Relaxed crystal structures

LiV4O5F7 (P1), relaxed in r2SCAN+U:
{"group": "P1", "cell": {"a": 5.324, "b": 5.074, "c": 7.259, "alpha": 89.84, "beta": 85.59, "gamma": 90.89}, "sites": [["Li", "1a", 0.5786, -0.0097, 0.3196], ["V", "1a", 0.0034, 0.9853, 0.027], ["V", "1a", 0.0189, 0.0226, 0.5377], ["V", "1a", 0.4858, 0.4718, 0.5382], ["V", "1a", 0.4988, 0.5089, 0.0295], ["O", "1a", -0.0057, 0.9118, 0.246], ["O", "1a", -0.0124, 0.0926, 0.7585], ["O", "1a", 0.5077, 0.4131, 0.7592], ["O", "1a", 0.5012, 0.6105, 0.244], ["O", "1a", 0.3158, 0.1856, 0.4506], ["F", "1a", 0.3153, 0.8158, 0.9494], ["F", "1a", 0.8011, 0.2977, 0.4461], ["F", "1a", 0.8194, 0.6784, 0.9507], ["F", "1a", 0.1826, 0.3178, 0.0526], ["F", "1a", 0.1857, 0.6852, 0.5566], ["F", "1a", 0.6899, 0.8113, 0.5354], ["F", "1a", 0.6718, 0.1741, 0.0714]]}
